Relaxed structures from a DFT study of ZnEt2 adsorbed on bare CoSi2(111), ending in a Si-Co-Si trilayer

They can include metastable forms and reference structures, such as a clean host or a free molecule. Learned potentials proposed many of the starting structures, and made any amorphous part.

A slab (C4Co27H10Si54Zn), relaxed in rev-vdW-DF2 with the first 27 atoms held:
96
Lattice="11.3464 0 0 -5.6732 9.8263 0 0 0 32.2496" pbc="T T F"
Si 0 0 5.039
Si 3.782 0 5.039
Si 7.564 0 5.039
Si -1.891 3.275 5.039
Si 1.891 3.275 5.039
Si 5.673 3.275 5.039
Si -3.782 6.551 5.039
Si 0 6.551 5.039
Si 3.782 6.551 5.039
Co 0 2.184 5.811
Co 3.782 2.184 5.811
Co 7.565 2.184 5.811
Co -1.891 5.459 5.811
Co 1.891 5.459 5.811
Co 5.673 5.459 5.811
Co -3.782 8.735 5.811
Co 0 8.735 5.811
Co 3.782 8.735 5.811
Si 1.891 1.091 6.583
Si 5.673 1.091 6.583
Si 9.455 1.091 6.583
Si 0 4.367 6.583
Si 3.782 4.367 6.583
Si 7.564 4.367 6.583
Si -1.891 7.642 6.583
Si 1.891 7.642 6.583
Si 5.673 7.642 6.583
Si -0.001 2.172 8.108
Si 3.797 2.183 8.105
Si 7.564 2.167 8.103
Si -1.885 5.46 8.106
Si 1.903 5.46 8.104
Si 5.666 5.463 8.102
Si -3.784 8.738 8.105
Si 0.01 8.739 8.101
Si 3.782 8.733 8.084
Co 1.901 1.094 8.909
Co 5.682 1.084 8.938
Co 9.451 1.067 8.916
Co 0.007 4.363 8.93
Co 3.79 4.365 8.929
Co 7.561 4.361 8.917
Co -1.883 7.647 8.928
Co 1.907 7.65 8.886
Co 5.658 7.652 8.905
Si 9.455 3.262 9.643
Si 7.557 6.553 9.631
Si 0.012 0.004 9.718
Si 3.784 0.006 9.737
Si 1.903 3.269 9.728
Si 5.675 3.268 9.733
Si 3.789 6.546 9.726
Si 0.011 6.553 9.686
Si 1.893 9.821 9.751
Si 1.924 7.643 11.144
Si 9.446 1.049 11.226
Si 1.908 1.096 11.218
Si 3.798 4.375 11.244
Si 5.651 7.653 11.211
Si 5.699 1.075 11.254
Si 0.013 4.387 11.266
Si 7.578 4.365 11.252
Si -1.862 7.631 11.262
Co 9.467 3.244 11.917
Co 7.549 6.567 11.9
Co 0.021 0.009 12.036
Co 1.907 3.268 12.046
Co 0.071 6.588 11.986
Co 3.778 0.009 12.059
Co 5.691 3.27 12.052
Co 3.762 6.58 12.066
Co 1.905 9.759 12.112
Si 0.008 2.184 12.669
Si 3.791 2.188 12.729
Si 7.585 2.163 12.683
Si 1.901 5.424 12.711
Si -1.884 5.459 12.708
Si 5.67 5.474 12.672
Si -3.783 8.732 12.67
Si -0.059 8.759 12.735
Si 3.867 8.766 12.759
Zn 1.895 7.838 14.092
C -2.024 5.506 14.624
H 8.312 5.131 14.862
H -2.007 6.578 14.888
H 0.061 5.049 15.106
H -1.031 3.65 15.203
C -0.954 4.731 15.391
H 2.509 5.188 15.733
H 3.908 6.257 15.908
C 1.986 7.298 16.004
C 2.877 6.087 16.255
H 0.95 7.119 16.331
H -1.062 4.893 16.475
H 2.355 8.19 16.534
H 2.926 5.839 17.33

A slab (C4Co27H10Si54Zn), relaxed in vdW-DF2 with the first 27 atoms held:
96
Lattice="11.6053 0 0 -5.8027 10.0505 0 0 0 32.9856" pbc="T T F"
Si 0 0 5.154
Si 3.869 0 5.154
Si 7.737 0 5.154
Si -1.934 3.35 5.154
Si 1.934 3.35 5.154
Si 5.802 3.35 5.154
Si -3.869 6.7 5.154
Si 0 6.7 5.154
Si 3.869 6.7 5.154
Co 0 2.234 5.944
Co 3.869 2.234 5.944
Co 7.737 2.234 5.944
Co -1.934 5.584 5.944
Co 1.934 5.584 5.944
Co 5.802 5.584 5.944
Co -3.869 8.934 5.944
Co 0 8.934 5.944
Co 3.869 8.934 5.944
Si 1.934 1.116 6.733
Si 5.802 1.116 6.733
Si 9.671 1.116 6.733
Si 0 4.466 6.733
Si 3.869 4.466 6.733
Si 7.737 4.466 6.733
Si -1.934 7.817 6.733
Si 1.934 7.817 6.733
Si 5.802 7.817 6.733
Si -0.001 2.21 8.291
Si 3.879 2.227 8.287
Si 7.744 2.213 8.281
Si -1.932 5.579 8.292
Si 1.954 5.593 8.292
Si 5.798 5.59 8.282
Si -3.88 8.934 8.282
Si 0.021 8.939 8.283
Si 3.871 8.934 8.255
Co 1.941 1.108 9.13
Co 5.813 1.112 9.143
Co 9.671 1.087 9.115
Co 0.011 4.458 9.131
Co 3.882 4.462 9.134
Co 7.73 4.454 9.129
Co -1.929 7.827 9.124
Co 1.962 7.832 9.113
Co 5.781 7.828 9.106
Si 7.728 6.704 9.838
Si 9.672 3.332 9.873
Si 0.015 6.707 9.857
Si 3.876 0.006 9.97
Si 1.952 3.339 9.952
Si 5.802 3.338 9.981
Si 3.873 6.694 9.964
Si -5.798 10.048 9.963
Si 1.941 10.047 9.991
Si 1.949 1.099 11.502
Si 5.833 1.1 11.511
Si 9.671 1.071 11.478
Si 0.02 4.447 11.541
Si 3.892 4.458 11.506
Si 7.751 4.46 11.528
Si -1.929 7.8 11.52
Si 1.976 7.839 11.475
Si 5.788 7.823 11.464
Co 9.682 3.304 12.198
Co 0.045 6.707 12.176
Co 7.713 6.709 12.152
Co 1.958 3.334 12.313
Co 3.875 6.707 12.337
Co -1.913 10.038 12.34
Co 5.799 10.038 12.333
Co 5.824 3.331 12.357
Co 1.959 10.038 12.416
Si 0.017 2.228 12.996
Si 3.87 2.228 13.044
Si 7.76 2.249 13.022
Si -1.923 5.578 12.984
Si 1.945 5.568 12.988
Si 5.802 5.58 13
Si -3.868 8.931 12.995
Si -0.012 8.898 12.981
Si 3.907 8.911 13.064
C -2.057 5.689 14.921
Zn 1.855 9.948 14.882
H -3.028 5.252 15.18
H -2.115 6.758 15.154
H -0.882 3.947 15.55
H 0.044 5.452 15.507
C -0.933 5.021 15.74
H -0.184 8.376 16.67
H -1.111 5.164 16.81
H 1.331 7.48 16.762
C 1.591 9.663 16.852
C 0.805 8.363 17.138
H 6.867 0.485 17.246
H 2.577 9.637 17.323
H 0.654 8.219 18.214
